Relaxed point defects in Ca6Pd16Al7 (Fm-3m)

Each is one defect in a periodic cell, named by the atoms that it adds and removes. Nearby atoms may have rearranged, and its site needn't be the most stable one. Unless it was free, the lattice is the bulk crystal's, which may come from another functional.

One interstitial H atom (Al14Ca12HPd32), relaxed in r2SCAN with the lattice free:
59
Lattice="-6.3107 0 6.3107 6.3107 0 6.3107 0 12.6268 0" pbc="T T T"
Ca 0.002 12.624 2.558
Al 0.002 3.138 3.146
Al 0.002 9.484 3.146
Ca 0.002 6.311 3.605
Pd -2.114 4.194 4.184
Pd 2.119 4.194 4.184
Pd -2.114 8.428 4.184
Pd 2.119 8.428 4.184
Pd -1.493 1.474 4.805
Pd 1.498 1.474 4.805
Pd -1.493 11.148 4.805
Pd 1.498 11.148 4.805
Al -3.152 3.138 6.3
Al 3.157 3.138 6.3
Ca 0.002 3.604 6.3
Ca -2.693 6.311 6.3
Ca 2.698 6.311 6.3
Ca 0.002 9.018 6.3
Al -3.152 9.484 6.3
Al 3.157 9.484 6.3
Ca -3.74 12.624 6.3
Al 0.002 12.624 6.3
Ca 3.745 12.624 6.3
Pd -1.493 1.474 7.796
Pd 1.498 1.474 7.796
Pd -4.821 4.805 7.787
Pd 4.826 4.805 7.787
Pd -4.821 7.817 7.787
Pd 4.826 7.817 7.787
Pd -1.493 11.148 7.796
Pd 1.498 11.148 7.796
Pd -4.169 2.14 8.44
Pd 4.174 2.14 8.44
Pd -2.114 4.194 8.417
Pd 2.119 4.194 8.417
Pd -2.114 8.428 8.417
Pd 2.119 8.428 8.417
Pd -4.169 10.481 8.44
Pd 4.174 10.481 8.44
Ca 0.002 6.311 8.996
Al 0.002 3.138 9.455
Al -3.153 6.311 9.456
Al 3.158 6.311 9.456
Al 0.002 9.484 9.455
Al -3.153 12.624 9.456
Al 3.158 12.624 9.456
Ca 0.002 12.624 10.043
Pd -2.137 2.14 10.472
Pd 2.142 2.14 10.472
Pd -2.137 10.481 10.472
Pd 2.142 10.481 10.472
Pd -1.485 4.805 11.124
Pd 1.489 4.805 11.124
Pd -1.485 7.817 11.124
Pd 1.489 7.817 11.124
Ca 0.002 2.566 12.611
Al 0.002 6.311 12.611
Ca 0.002 10.056 12.611
H 0.002 12.624 12.611
